Relaxed structures from a DFT study of one H2 molecule in amorphous GeS2

They can include metastable forms, forms that only their symmetry keeps from distorting, and reference structures, such as a clean host or a free molecule. Many lattices were held, and may come from another functional. Learned potentials proposed many of the starting structures, and made any amorphous part.

A cell of the film (34 Ge and 68 S atoms), relaxed in r2SCAN+rVV10:
102
Lattice="14.6854 0.0583 -0.0755 0.0581 14.6414 -0.42 -0.0757 -0.42 13.9816" pbc="T T T"
Ge 13.588 11.763 -0.193
S 0.349 10.083 0.056
S 9.806 14.109 0.446
S 7.578 11.138 0.498
Ge 7.584 13.348 0.52
S 8.104 6.062 0.555
S 14.561 13.581 0.64
S 11.724 10.993 0.842
Ge 7.436 3.968 0.946
Ge 1.576 7.249 1.124
S 3.041 8.942 1.121
S 9.301 3.023 1.81
S 2.38 5.375 2.043
Ge 10.896 12.664 1.962
S 3.202 12.216 2.077
S 5.618 3.872 2.225
Ge 8.956 0.972 2.539
Ge 7.736 7.012 2.546
S 5.616 7.618 2.489
S 14.607 7.667 2.495
Ge 1.106 12.866 2.487
S 6.937 0.05 2.62
Ge 8.036 10.605 2.627
S 9.178 8.703 2.707
Ge 2.463 10.234 2.849
S 12.215 14.046 3.044
S 0.418 10.965 3.444
Ge 0.754 5.756 3.523
S 9.48 12.037 3.54
S 13.943 4.186 3.698
S 6.236 11.016 3.835
S 0.872 0.196 3.968
S 4.634 14.22 4.074
Ge 6.497 4.344 4.207
S 8.34 5.593 4.163
Ge 5.402 8.979 4.249
Ge 10.509 0.603 4.431
S 3.261 9.334 4.737
S 7.215 2.432 5.137
S 11.516 2.427 5.169
Ge 2.644 0.36 5.29
S 4.882 5.29 5.427
Ge 5.292 1.375 5.631
S 3.354 2.487 5.57
S 1.344 5.935 5.665
Ge 14.282 4.614 5.866
S 6.549 8.531 6.077
S 11.874 11.6 6.148
S 14.014 8.559 6.267
S 9.71 -0.118 6.385
S 10.287 8.281 6.4
S 12.418 5.415 6.764
Ge 6.162 6.452 6.826
Ge 12.238 9.446 6.831
S 2.227 14.125 6.856
S 0.19 2.684 6.974
Ge 11.314 1.29 7.116
S 8.153 5.616 7.389
S 4.839 11.665 7.364
S 13.201 0.159 7.525
S 5.898 0.603 7.615
S 8.681 11.094 7.719
Ge 4.303 13.83 7.67
Ge 12.539 12.807 7.85
S 3.134 10.941 8.248
Ge 9.62 9.148 8.303
S 14.568 12.029 8.501
S 10.522 2.618 8.688
Ge 11.902 4.395 8.691
S 5.332 6.631 8.891
Ge 0.633 3.369 9.043
S 2.193 4.986 9.15
S 11.67 9.599 9.149
Ge 7.519 6.36 9.382
Ge 9.211 12.353 9.436
S 11.072 13.551 9.384
S 7.473 13.75 9.584
S 10.742 5.956 9.693
Ge 12.711 7.327 9.761
S 4.105 14.017 9.899
S 5.111 2.914 10.016
S 8.35 8.348 9.955
S 1.516 1.58 10.05
S 13.576 4.127 10.147
Ge 3.561 11.883 10.252
S 0.554 9.04 10.411
Ge 0.1 11.226 10.658
Ge 3.329 4.011 10.806
S 5.355 10.756 11.009
S 8.02 5.009 11.078
Ge 6.894 12.34 11.201
S 8.904 11.373 11.451
Ge 6.112 4.054 11.632
S 12.944 11.852 11.715
S 1.883 12.091 11.713
S 1.918 2.586 11.806
S 12.394 7.772 12.088
S 4.39 5.347 12.267
Ge 14.486 8.3 12.31
S 6.298 13.709 12.882
S 1.043 6.436 12.961
S 6.788 2.482 13.088

A cell of the film with one added H2 (34 Ge, 2 H and 68 S atoms), relaxed in r2SCAN+rVV10:
104
Lattice="14.6854 0.0583 -0.0755 0.0581 14.6414 -0.42 -0.0757 -0.42 13.9816" pbc="T T T"
Ge 13.613 11.788 -0.188
S 0.368 10.104 0.07
S 9.827 14.146 0.447
S 7.582 11.184 0.519
Ge 7.601 13.394 0.534
S 8.143 6.104 0.594
S 14.59 13.606 0.645
S 11.739 11.022 0.836
Ge 7.473 4.011 0.986
S 3.069 8.982 1.147
Ge 1.608 7.286 1.151
S 9.338 3.068 1.851
Ge 10.914 12.692 1.957
S 2.421 5.418 2.075
S 3.228 12.254 2.106
S 5.651 3.918 2.258
Ge 8.995 1.006 2.55
S 5.644 7.659 2.519
S 14.635 7.699 2.518
Ge 1.129 12.901 2.501
S 6.966 0.103 2.631
Ge 7.766 7.057 2.583
Ge 8.046 10.653 2.648
S 9.197 8.758 2.741
Ge 2.484 10.273 2.875
S 12.247 14.062 3.038
H 11.519 6.466 3.524
S 0.435 11.001 3.457
S 9.501 12.084 3.545
Ge 0.791 5.795 3.554
S 14.011 4.196 3.726
S 6.252 11.063 3.865
S 0.892 0.235 3.976
H 11.732 7.032 3.962
S 4.659 14.269 4.091
Ge 6.521 4.392 4.244
S 8.364 5.64 4.203
Ge 5.422 9.022 4.276
Ge 10.553 0.625 4.436
S 3.28 9.373 4.762
S 11.569 2.445 5.176
S 7.235 2.478 5.17
Ge 2.664 0.401 5.302
S 4.899 5.336 5.456
S 3.367 2.532 5.583
Ge 5.309 1.427 5.65
S 1.37 5.985 5.699
Ge 14.317 4.653 5.895
S 6.557 8.576 6.114
S 13.989 8.572 6.22
S 11.879 11.624 6.158
S 9.749 -0.09 6.389
S 10.274 8.3 6.428
S 12.445 5.444 6.785
Ge 12.229 9.463 6.83
Ge 6.173 6.496 6.861
S 2.246 14.166 6.87
S 0.218 2.724 7.013
Ge 11.36 1.309 7.122
S 8.161 5.651 7.426
S 4.871 11.713 7.364
S 13.242 0.17 7.53
S 5.908 0.658 7.637
S 8.695 11.119 7.747
Ge 4.322 13.873 7.683
Ge 12.567 12.823 7.856
S 3.174 10.972 8.248
Ge 9.632 9.172 8.338
S 14.591 12.023 8.497
S 10.562 2.631 8.697
Ge 11.929 4.415 8.708
S 5.346 6.674 8.929
Ge 0.657 3.409 9.083
S 2.222 5.021 9.194
S 11.694 9.62 9.155
Ge 7.531 6.392 9.42
Ge 9.239 12.391 9.45
S 11.107 13.58 9.391
S 7.505 13.794 9.593
S 10.76 5.973 9.707
Ge 12.727 7.345 9.774
S 4.128 14.044 9.914
S 8.382 8.371 10.003
S 1.535 1.615 10.088
S 5.136 2.943 10.062
S 13.595 4.165 10.176
Ge 3.594 11.906 10.258
S 0.583 9.05 10.423
Ge 0.129 11.237 10.661
Ge 3.354 4.041 10.849
S 5.394 10.792 11.015
S 8.04 5.042 11.114
Ge 6.923 12.387 11.212
S 8.934 11.422 11.471
Ge 6.137 4.082 11.676
S 12.976 11.872 11.717
S 1.911 12.103 11.714
S 1.936 2.62 11.845
S 12.418 7.792 12.101
S 4.415 5.375 12.312
Ge 14.511 8.32 12.324
S 6.317 13.752 12.891
S 1.072 6.463 12.99
S 6.825 2.517 13.132

A cell of the film with one added H2 (34 Ge, 2 H and 68 S atoms), relaxed in r2SCAN+rVV10:
104
Lattice="14.6854 0.0583 -0.0755 0.0581 14.6414 -0.42 -0.0757 -0.42 13.9816" pbc="T T T"
Ge 13.58 11.769 -0.195
S 0.349 10.095 0.055
S 9.801 14.098 0.446
S 8.073 6.04 0.548
S 7.574 11.13 0.486
Ge 7.58 13.339 0.517
S 14.553 13.581 0.651
S 11.699 10.99 0.798
Ge 7.417 3.945 0.948
Ge 1.597 7.255 1.11
S 3.045 8.961 1.124
S 9.29 3.006 1.801
S 2.398 5.382 2.033
Ge 10.886 12.643 1.955
S 3.199 12.224 2.084
S 5.604 3.847 2.234
Ge 8.953 0.957 2.54
Ge 7.707 6.991 2.538
S 5.588 7.596 2.496
S 14.607 7.657 2.459
Ge 1.102 12.869 2.494
S 6.935 0.031 2.625
Ge 8.018 10.594 2.617
S 9.146 8.684 2.69
Ge 2.464 10.243 2.86
S 12.211 14.014 3.044
Ge 0.76 5.758 3.503
S 0.418 10.967 3.451
S 9.477 12.009 3.537
H 11.789 9.534 3.642
S 13.957 4.18 3.681
S 6.214 11.01 3.817
H 12.44 9.311 3.933
S 0.865 0.198 3.977
S 4.627 14.218 4.075
Ge 6.489 4.332 4.212
S 8.33 5.581 4.154
Ge 5.393 8.971 4.248
Ge 10.511 0.581 4.427
S 3.256 9.332 4.745
S 7.215 2.423 5.139
S 11.521 2.411 5.146
Ge 2.64 0.36 5.295
S 4.881 5.282 5.436
Ge 5.291 1.369 5.635
S 3.356 2.486 5.576
S 1.334 5.958 5.646
Ge 14.289 4.617 5.849
S 6.559 8.526 6.064
S 11.89 11.609 6.178
S 9.717 -0.125 6.389
S 10.328 8.293 6.421
S 14.077 8.599 6.423
S 12.414 5.407 6.732
Ge 6.166 6.452 6.824
Ge 12.267 9.47 6.899
S 2.225 14.13 6.862
S 0.208 2.698 6.968
Ge 11.317 1.296 7.105
S 8.161 5.624 7.385
S 4.832 11.662 7.369
S 13.207 0.177 7.53
S 5.9 0.593 7.616
S 8.682 11.097 7.719
Ge 4.3 13.827 7.676
Ge 12.548 12.831 7.87
Ge 9.622 9.152 8.313
S 3.13 10.939 8.258
S 14.59 12.1 8.534
S 10.525 2.634 8.669
Ge 11.906 4.409 8.673
S 5.337 6.631 8.888
Ge 0.648 3.388 9.037
S 2.211 5.003 9.137
S 11.651 9.62 9.196
Ge 7.524 6.355 9.381
Ge 9.211 12.363 9.432
S 11.065 13.573 9.389
S 7.469 13.755 9.584
S 10.743 5.959 9.687
Ge 12.705 7.343 9.769
S 4.097 14.016 9.905
S 5.109 2.911 10.018
S 8.343 8.348 9.957
S 1.518 1.603 10.062
S 13.583 4.151 10.127
Ge 3.566 11.879 10.262
S 0.524 9.055 10.401
Ge 0.106 11.244 10.669
Ge 3.338 4.03 10.801
S 5.364 10.752 11.006
S 8.029 4.994 11.07
Ge 6.896 12.341 11.199
S 8.909 11.379 11.446
Ge 6.117 4.049 11.63
S 12.95 11.882 11.718
S 1.9 12.07 11.738
S 1.918 2.624 11.81
S 12.401 7.756 12.106
S 4.407 5.359 12.263
Ge 14.488 8.31 12.311
S 1.075 6.461 12.943
S 6.295 13.706 12.881
S 6.763 2.465 13.087

A cell of the film with one added H2 (34 Ge, 2 H and 68 S atoms), relaxed in r2SCAN+rVV10:
104
Lattice="14.6854 0.0583 -0.0755 0.0581 14.6414 -0.42 -0.0757 -0.42 13.9816" pbc="T T T"
Ge 13.586 11.756 -0.197
S 0.348 10.078 0.053
S 9.802 14.109 0.438
S 7.559 11.145 0.5
Ge 7.576 13.354 0.52
S 8.147 6.058 0.571
S 14.561 13.575 0.631
S 11.717 10.988 0.833
Ge 7.46 3.969 0.953
Ge 1.596 7.255 1.127
S 3.052 8.954 1.121
S 9.32 3.023 1.822
Ge 10.89 12.661 1.952
S 2.402 5.385 2.053
S 3.199 12.222 2.083
S 5.635 3.884 2.222
Ge 8.966 0.97 2.537
S 5.627 7.619 2.486
S 14.627 7.676 2.498
Ge 1.101 12.869 2.485
S 6.939 0.066 2.614
Ge 7.748 7.015 2.553
Ge 8.029 10.609 2.627
S 9.182 8.714 2.706
Ge 2.462 10.239 2.852
S 12.219 14.035 3.033
S 0.415 10.968 3.444
Ge 0.773 5.767 3.53
S 9.475 12.045 3.533
S 13.956 4.2 3.693
S 6.233 11.016 3.842
S 0.864 0.204 3.958
S 4.627 14.232 4.055
Ge 6.503 4.351 4.212
S 8.344 5.602 4.178
Ge 5.401 8.976 4.249
Ge 10.52 0.596 4.426
S 3.259 9.326 4.734
S 7.214 2.436 5.137
S 11.532 2.419 5.161
Ge 2.638 0.368 5.279
S 4.881 5.29 5.427
Ge 5.288 1.38 5.62
S 3.351 2.493 5.568
S 1.352 5.941 5.674
Ge 14.287 4.621 5.863
S 6.536 8.531 6.086
S 11.871 11.602 6.141
S 14.011 8.561 6.253
S 9.718 -0.119 6.381
S 10.284 8.282 6.388
S 12.421 5.42 6.757
Ge 6.153 6.452 6.834
Ge 12.235 9.447 6.819
S 2.223 14.119 6.838
S 0.185 2.685 6.965
Ge 11.323 1.289 7.112
S 4.837 11.662 7.347
S 8.142 5.614 7.401
S 13.208 0.155 7.526
S 5.895 0.598 7.6
S 8.679 11.096 7.714
Ge 4.299 13.826 7.652
Ge 12.54 12.804 7.845
S 3.133 10.936 8.231
Ge 9.617 9.146 8.292
S 14.565 12.012 8.493
S 10.528 2.619 8.679
Ge 11.906 4.397 8.684
S 5.319 6.633 8.899
Ge 0.632 3.357 9.036
S 2.208 4.957 9.145
S 11.667 9.597 9.138
Ge 7.506 6.365 9.391
Ge 9.211 12.351 9.433
S 11.074 13.548 9.38
S 7.475 13.752 9.579
S 10.743 5.955 9.685
Ge 12.712 7.327 9.75
S 8.345 8.355 9.946
S 4.099 14.015 9.881
S 1.498 1.556 10.036
S 5.133 2.896 10.024
S 13.581 4.131 10.139
Ge 3.557 11.882 10.234
S 0.558 9.03 10.41
Ge 0.099 11.215 10.652
Ge 3.333 3.973 10.804
S 5.354 10.759 10.987
S 8.011 5.028 11.096
Ge 6.892 12.342 11.196
S 8.901 11.373 11.449
Ge 6.114 4.046 11.646
S 12.943 11.842 11.709
S 1.882 12.086 11.7
S 1.916 2.55 11.795
S 12.398 7.758 12.081
S 4.371 5.31 12.279
Ge 14.488 8.29 12.309
H 6.1 8.134 12.631
H 6.78 7.854 12.757
S 6.291 13.709 12.877
S 1.053 6.434 12.967
S 6.816 2.479 13.096

A cell of the film with one added H2 (34 Ge, 2 H and 68 S atoms), relaxed in r2SCAN+rVV10:
104
Lattice="14.6854 0.0583 -0.0755 0.0581 14.6414 -0.42 -0.0757 -0.42 13.9816" pbc="T T T"
Ge 13.593 11.771 -0.209
S 0.349 10.088 0.058
S 9.797 14.13 0.426
S 7.545 11.165 0.504
Ge 7.572 13.376 0.512
S 8.125 6.087 0.554
S 14.571 13.588 0.627
S 11.716 11.008 0.814
Ge 7.464 3.991 0.952
Ge 1.595 7.258 1.144
S 3.046 8.961 1.127
S 9.326 3.05 1.825
Ge 10.892 12.679 1.935
S 2.413 5.392 2.069
S 3.212 12.232 2.075
S 5.638 3.897 2.22
Ge 8.968 0.993 2.528
Ge 7.752 7.036 2.546
S 5.63 7.64 2.496
S 14.626 7.668 2.517
Ge 1.114 12.881 2.479
S 6.936 0.095 2.602
Ge 8.026 10.631 2.627
S 9.182 8.739 2.71
Ge 2.473 10.254 2.856
S 12.221 14.052 3.016
Ge 0.78 5.761 3.547
S 0.429 10.987 3.452
S 9.477 12.068 3.521
H 11.426 6.329 3.602
S 14.001 4.16 3.716
H 11.66 7.005 3.814
S 6.241 11.034 3.86
S 0.881 0.214 3.956
S 4.642 14.24 4.07
Ge 6.505 4.366 4.207
S 8.346 5.618 4.169
Ge 5.41 8.992 4.263
Ge 10.522 0.608 4.415
S 3.267 9.347 4.743
S 7.22 2.452 5.138
S 11.54 2.424 5.161
Ge 2.649 0.375 5.286
S 4.882 5.304 5.422
Ge 5.296 1.396 5.629
S 3.356 2.503 5.568
S 1.354 5.95 5.694
Ge 14.305 4.611 5.885
S 6.536 8.539 6.104
S 11.838 11.584 6.143
S 13.975 8.544 6.224
S 9.719 -0.117 6.366
S 10.255 8.258 6.412
S 12.431 5.407 6.771
Ge 6.156 6.452 6.837
Ge 12.207 9.427 6.822
S 2.232 14.14 6.852
S 0.207 2.684 7.003
Ge 11.328 1.282 7.104
S 8.146 5.609 7.394
S 4.845 11.679 7.352
S 13.207 0.136 7.513
S 5.901 0.621 7.613
S 8.661 11.072 7.733
Ge 4.308 13.843 7.665
Ge 12.529 12.788 7.837
S 3.139 10.952 8.23
Ge 9.606 9.128 8.32
S 14.554 11.98 8.468
S 10.532 2.603 8.679
Ge 11.905 4.384 8.693
S 5.327 6.612 8.904
Ge 0.633 3.365 9.077
S 11.662 9.584 9.145
S 2.196 4.975 9.2
Ge 7.514 6.34 9.392
Ge 9.207 12.347 9.433
S 11.069 13.543 9.372
S 7.471 13.748 9.574
S 10.739 5.939 9.699
Ge 12.707 7.314 9.773
S 4.111 14.019 9.896
S 8.349 8.324 9.98
S 1.501 1.569 10.086
S 5.101 2.881 10.053
S 13.566 4.124 10.164
Ge 3.563 11.884 10.24
S 0.557 9.024 10.416
Ge 0.1 11.211 10.637
Ge 3.326 3.983 10.851
S 5.352 10.755 11.001
S 8.022 4.978 11.077
Ge 6.887 12.342 11.194
S 8.898 11.378 11.455
Ge 6.117 4.029 11.651
S 12.95 11.852 11.697
S 1.876 12.094 11.689
S 1.904 2.566 11.847
S 12.396 7.764 12.1
S 4.401 5.32 12.302
Ge 14.488 8.294 12.321
S 6.282 13.718 12.867
S 1.051 6.436 12.984
S 6.825 2.476 13.109

A cell of the film with one added H2 (34 Ge, 2 H and 68 S atoms), relaxed in r2SCAN+rVV10:
104
Lattice="14.6854 0.0583 -0.0755 0.0581 14.6414 -0.42 -0.0757 -0.42 13.9816" pbc="T T T"
Ge 13.601 11.798 -0.186
S 0.356 10.112 0.056
S 7.569 11.17 0.516
Ge 7.584 13.379 0.534
S 9.804 14.141 0.455
S 8.108 6.093 0.584
S 14.578 13.611 0.653
S 11.728 11.026 0.835
Ge 7.442 3.999 0.982
S 3.043 8.979 1.149
Ge 1.57 7.293 1.161
S 9.307 3.058 1.849
Ge 10.9 12.69 1.965
S 2.382 5.426 2.087
S 3.215 12.251 2.106
S 5.622 3.914 2.259
S 5.618 7.653 2.519
S 14.614 7.723 2.545
Ge 1.118 12.903 2.507
S 6.939 0.084 2.633
Ge 8.962 0.999 2.554
Ge 7.738 7.046 2.573
Ge 8.035 10.64 2.646
S 9.179 8.74 2.727
Ge 2.469 10.271 2.876
S 12.223 14.069 3.046
S 0.423 11.004 3.46
S 9.488 12.069 3.548
Ge 0.761 5.812 3.571
S 13.946 4.244 3.742
S 6.241 11.053 3.862
S 0.88 0.237 3.981
S 4.641 14.264 4.1
Ge 6.501 4.387 4.243
S 8.342 5.638 4.198
Ge 5.406 9.017 4.277
Ge 10.518 0.623 4.441
S 3.265 9.371 4.764
S 11.531 2.444 5.183
S 7.218 2.472 5.166
Ge 2.647 0.403 5.309
S 4.881 5.33 5.457
S 3.354 2.531 5.589
Ge 5.293 1.422 5.657
S 1.354 5.983 5.713
Ge 14.286 4.667 5.91
S 6.539 8.571 6.116
S 11.871 11.611 6.175
S 14.002 8.573 6.3
S 9.725 -0.103 6.395
S 10.27 8.295 6.441
S 12.417 5.452 6.812
Ge 6.153 6.492 6.863
Ge 12.222 9.455 6.86
S 2.23 14.169 6.876
S 0.192 2.732 7.014
Ge 11.334 1.299 7.125
S 8.14 5.648 7.429
S 4.86 11.713 7.354
S 13.226 0.168 7.515
S 5.895 0.653 7.644
Ge 4.305 13.87 7.687
S 8.677 11.116 7.756
Ge 12.57 12.821 7.86
S 3.17 10.957 8.239
Ge 9.609 9.166 8.346
S 14.605 12.062 8.519
S 10.54 2.615 8.707
Ge 11.898 4.408 8.726
S 5.32 6.666 8.93
Ge 0.625 3.405 9.088
S 2.185 5.021 9.215
S 11.659 9.617 9.183
Ge 7.503 6.383 9.425
S 11.108 13.579 9.391
Ge 9.242 12.389 9.451
S 7.522 13.811 9.6
S 10.717 5.952 9.732
Ge 12.676 7.34 9.806
S 4.101 14.03 9.916
S 8.35 8.365 10.005
S 1.503 1.607 10.086
S 5.095 2.931 10.063
S 13.565 4.152 10.191
Ge 3.596 11.883 10.248
S 0.475 9.036 10.402
Ge 0.114 11.232 10.668
Ge 3.316 4.026 10.864
S 5.423 10.791 10.979
S 8.003 5.026 11.116
Ge 6.929 12.396 11.207
S 8.935 11.424 11.473
H 3.323 8.28 11.553
Ge 6.101 4.064 11.679
S 12.972 11.904 11.724
S 1.93 12.027 11.729
S 1.899 2.6 11.85
H 3.654 8.814 11.954
S 12.363 7.789 12.133
S 4.381 5.343 12.338
Ge 14.458 8.316 12.331
S 6.298 13.74 12.893
S 1.013 6.455 13.007
S 6.802 2.499 13.13

A cell of the film with one added H2 (34 Ge, 2 H and 68 S atoms), relaxed in r2SCAN+rVV10:
104
Lattice="14.6854 0.0583 -0.0755 0.0581 14.6414 -0.42 -0.0757 -0.42 13.9816" pbc="T T T"
H 4.633 11.483 -0.186
Ge 13.593 11.763 -0.212
S 0.347 10.078 0.041
S 9.789 14.12 0.416
S 8.081 6.05 0.539
S 7.643 11.112 0.454
Ge 7.584 13.323 0.464
S 14.557 13.56 0.669
S 11.701 10.997 0.78
Ge 7.411 3.957 0.935
Ge 1.519 7.228 1.15
S 2.98 8.919 1.199
S 9.267 3.009 1.814
Ge 10.873 12.655 1.921
S 2.334 5.347 2.047
S 5.589 3.874 2.208
S 3.139 12.2 2.229
Ge 8.915 0.953 2.526
Ge 7.707 7.005 2.529
S 5.584 7.605 2.472
S 14.548 7.629 2.518
S 6.897 0.016 2.559
Ge 8.017 10.594 2.6
Ge 1.037 12.842 2.562
S 9.153 8.691 2.701
Ge 2.383 10.203 2.931
S 12.184 14.039 3.012
Ge 0.717 5.721 3.537
S 0.328 10.932 3.498
S 9.466 12.027 3.51
S 13.918 4.144 3.726
S 6.192 11.008 3.777
S 0.811 0.197 4.002
S 8.318 5.591 4.145
S 4.597 14.242 4.07
Ge 6.476 4.345 4.187
Ge 5.374 8.969 4.234
Ge 10.474 0.575 4.42
S 3.239 9.286 4.785
S 7.196 2.43 5.102
S 11.479 2.401 5.162
Ge 2.608 0.389 5.289
S 4.871 5.291 5.419
S 3.326 2.517 5.541
Ge 5.264 1.402 5.609
S 1.33 5.906 5.671
Ge 14.264 4.595 5.889
S 6.55 8.529 6.048
S 11.876 11.561 6.124
S 13.995 8.51 6.241
S 9.695 -0.156 6.378
S 10.269 8.248 6.396
S 12.401 5.393 6.789
Ge 6.158 6.454 6.811
Ge 12.224 9.406 6.81
S 2.208 14.182 6.87
S 0.174 2.673 7.009
Ge 11.307 1.249 7.103
S 4.822 11.71 7.243
S 8.143 5.607 7.378
S 13.208 0.119 7.464
S 5.878 0.648 7.597
Ge 4.295 13.862 7.639
S 8.68 11.076 7.706
Ge 12.567 12.77 7.814
S 3.135 10.955 8.135
Ge 9.614 9.129 8.298
S 14.595 11.99 8.467
S 10.53 2.562 8.698
Ge 11.888 4.357 8.708
S 5.326 6.638 8.876
Ge 0.614 3.362 9.078
S 11.669 9.573 9.132
S 2.161 4.992 9.178
Ge 7.509 6.347 9.373
Ge 9.248 12.351 9.399
S 11.116 13.531 9.351
S 7.532 13.774 9.55
S 10.719 5.916 9.704
Ge 12.685 7.295 9.77
S 4.118 13.991 9.869
S 5.076 2.91 10.021
S 8.363 8.322 9.961
S 1.506 1.58 10.088
S 13.552 4.109 10.178
Ge 3.603 11.838 10.155
S 0.526 8.991 10.395
Ge 0.131 11.189 10.626
S 5.455 10.708 10.746
Ge 3.309 4.017 10.825
S 8.002 4.985 11.064
Ge 6.923 12.321 11.122
S 8.938 11.372 11.414
Ge 6.093 4.04 11.632
S 12.996 11.877 11.688
S 1.954 11.996 11.661
S 1.903 2.597 11.839
S 12.366 7.768 12.093
S 4.387 5.347 12.278
Ge 14.462 8.284 12.31
S 6.256 13.63 12.824
S 1.018 6.425 12.978
S 6.766 2.461 13.082
H 4.16 10.507 13.503

A cell of the film with one added H2 (34 Ge, 2 H and 68 S atoms), relaxed in r2SCAN+rVV10:
104
Lattice="13.7177 0.3392 -0.3942 0.3244 13.7285 0.0822 -0.3886 0.0841 14.7193" pbc="T T T"
Ge 4.325 10.224 -0.055
S 10.044 8.087 0.126
S 12.765 10.089 0.087
S 13.09 2.538 0.156
S 2.187 10.747 0.232
Ge 4.95 7.486 0.405
S 2.895 6.571 0.622
S 6.865 6.404 0.74
S 10.33 4.481 0.913
Ge 8.668 13.223 0.942
Ge 8.639 3.081 1.219
S 13.025 6.646 1.295
S 2.529 0.408 1.433
S 9.933 1.069 1.42
S 4.482 3.47 1.42
Ge 11.883 8.577 1.379
S 9.38 11.213 1.356
S 6.476 0.469 1.609
S 5.157 9.234 1.77
S 13.262 13.015 2.144
Ge 0.452 1.044 2.317
Ge 3.385 5.202 2.282
S 11.177 3.922 2.687
S 7.619 3.686 3.094
Ge 11.621 13.806 3.291
S 1.626 4.351 3.372
S 9.296 6.834 3.357
S 11.79 9.301 3.488
Ge 0.384 6.18 3.64
S 4.869 6.154 3.667
Ge 6.396 0.319 3.819
Ge 9.439 4.7 3.923
S 4.602 1.58 4.145
S 1.569 8.012 4.136
S 6.178 11.914 4.158
S 10.477 12.143 4.218
S 11.868 1.703 4.628
Ge 11.052 7.495 4.561
H 3.268 12.808 4.81
S 12.736 6.076 4.971
Ge 3.546 7.403 4.999
S 8.051 1.113 5.097
S 3.948 9.657 5.258
H 2.954 12.665 5.473
Ge 9.424 13.041 5.963
S 9.664 4.383 6.114
S 6.817 6.853 6.233
S 0.14 12.011 6.3
Ge 12.354 0.409 6.393
Ge 4.62 1.767 6.353
Ge 6.208 11.864 6.364
S 10.198 8.068 6.539
S 2.457 2.198 6.633
S 6.09 3.421 6.856
S 3.312 6.24 6.895
Ge 8.855 6.319 6.952
S 4.868 10.149 7.033
S 8.305 11.416 7.005
Ge 5.384 5.496 7.324
S 10.801 13.664 7.568
S 5.831 13.768 7.566
S 13.306 1.694 7.941
Ge 0.931 11.541 8.335
Ge 1.804 1.051 8.432
S 1.478 9.389 8.449
S 2.79 12.681 8.744
S 13.395 5.015 8.993
S 10.366 3.143 9.126
S 9.065 6.309 9.165
S 5.379 5.919 9.52
S 12.018 8.442 9.539
S 13.138 11.957 9.603
S 2.667 2.311 10.03
Ge 7.384 5.24 10.217
Ge 0.026 9.488 10.156
S 7.138 3.021 10.425
Ge 12.039 3.901 10.374
Ge 13.027 6.671 10.438
S 9.441 13.723 10.492
Ge 9.196 2.204 10.754
S 12.971 2.047 11.181
S 1.323 7.01 11.575
S 11.67 5.564 11.832
S 0.925 8.957 12.124
Ge 2.304 1.64 12.15
S 7.897 6.211 12.184
S 9.611 10.678 12.267
Ge 9.812 12.891 12.525
S 1.662 13.4 12.571
S 4.523 5.187 12.714
S 9.898 2.809 12.773
S 4.333 1.643 13.107
Ge 11.833 1.722 13.1
Ge 11.293 9.017 13.089
S 1.519 3.459 13.218
S 4.353 8.663 13.202
S 11.801 13.239 13.412
S 7.921 13.585 13.498
Ge 6.519 5.232 13.629
Ge 3.599 3.566 13.961
S 6.955 3.087 14.145
S 4.753 12.265 14.129
Ge 8.155 10.052 14.253
Ge 2.608 12.875 14.541

A cell of the film with one added H2 (34 Ge, 2 H and 68 S atoms), relaxed in r2SCAN+rVV10:
104
Lattice="13.7177 0.3392 -0.3942 0.3244 13.7285 0.0822 -0.3886 0.0841 14.7193" pbc="T T T"
Ge 4.302 10.225 -0.042
S 13.054 2.564 0.146
S 10.048 8.09 0.113
S 12.764 10.098 0.094
S 2.164 10.756 0.239
Ge 4.929 7.486 0.406
S 2.877 6.566 0.623
S 6.851 6.41 0.728
S 10.303 4.495 0.902
Ge 8.652 13.226 0.932
Ge 8.62 3.09 1.211
S 13.024 6.65 1.296
S 9.38 11.221 1.347
S 2.502 0.439 1.397
S 9.913 1.079 1.409
S 4.467 3.473 1.433
Ge 11.88 8.579 1.377
S 6.458 0.456 1.612
S 5.133 9.229 1.779
S 13.248 13.043 2.129
Ge 0.435 1.073 2.293
Ge 3.373 5.208 2.289
S 11.157 3.932 2.672
S 7.599 3.686 3.088
Ge 11.607 13.83 3.281
S 1.62 4.361 3.392
S 9.277 6.838 3.352
S 11.772 9.304 3.486
Ge 0.374 6.189 3.647
S 4.858 6.177 3.664
Ge 6.371 0.285 3.819
Ge 9.419 4.703 3.913
S 1.557 8.024 4.128
S 4.551 1.508 4.151
S 6.149 11.883 4.179
S 10.476 12.158 4.202
S 11.854 1.728 4.617
Ge 11.033 7.498 4.558
S 12.72 6.083 4.972
Ge 3.53 7.417 5.001
S 8.026 1.102 5.085
S 3.894 9.674 5.336
Ge 9.423 13.046 5.952
S 9.65 4.381 6.102
S 6.795 6.852 6.229
S 0.2 12.07 6.251
Ge 12.367 0.428 6.371
Ge 4.616 1.752 6.351
Ge 6.22 11.852 6.384
S 10.174 8.068 6.535
S 2.46 2.2 6.648
S 6.084 3.425 6.792
S 3.29 6.228 6.881
Ge 8.835 6.314 6.941
S 8.323 11.419 7.012
S 4.898 10.128 7.072
Ge 5.362 5.483 7.306
S 10.816 13.665 7.546
S 5.838 13.765 7.574
S 13.306 1.696 7.94
Ge 0.939 11.549 8.295
Ge 1.805 1.046 8.441
S 1.456 9.388 8.393
S 2.794 12.676 8.76
S 13.394 5.016 8.995
S 10.359 3.141 9.114
S 9.041 6.287 9.153
S 5.345 5.884 9.506
S 12.004 8.438 9.514
S 13.124 11.958 9.545
S 2.656 2.319 10.037
Ge 0.009 9.491 10.105
Ge 7.356 5.221 10.202
S 7.12 3 10.399
Ge 12.029 3.903 10.367
Ge 13.012 6.676 10.433
S 9.433 13.718 10.479
Ge 9.182 2.2 10.736
H 5.774 13.56 10.781
H 5.455 12.976 11.12
S 12.954 2.048 11.18
S 1.299 7.027 11.586
S 11.647 5.567 11.819
S 0.907 8.989 12.083
Ge 2.301 1.635 12.151
S 7.87 6.197 12.166
S 9.61 10.686 12.264
Ge 9.796 12.899 12.518
S 1.662 13.391 12.547
S 4.496 5.183 12.717
S 9.87 2.815 12.757
S 4.326 1.643 13.117
Ge 11.806 1.735 13.094
Ge 11.303 9.033 13.085
S 1.501 3.445 13.225
S 4.327 8.669 13.208
S 11.778 13.255 13.417
S 7.899 13.584 13.489
Ge 6.494 5.23 13.623
Ge 3.58 3.561 13.972
S 6.931 3.085 14.144
S 4.736 12.263 14.145
Ge 8.158 10.053 14.247
Ge 2.586 12.877 14.529
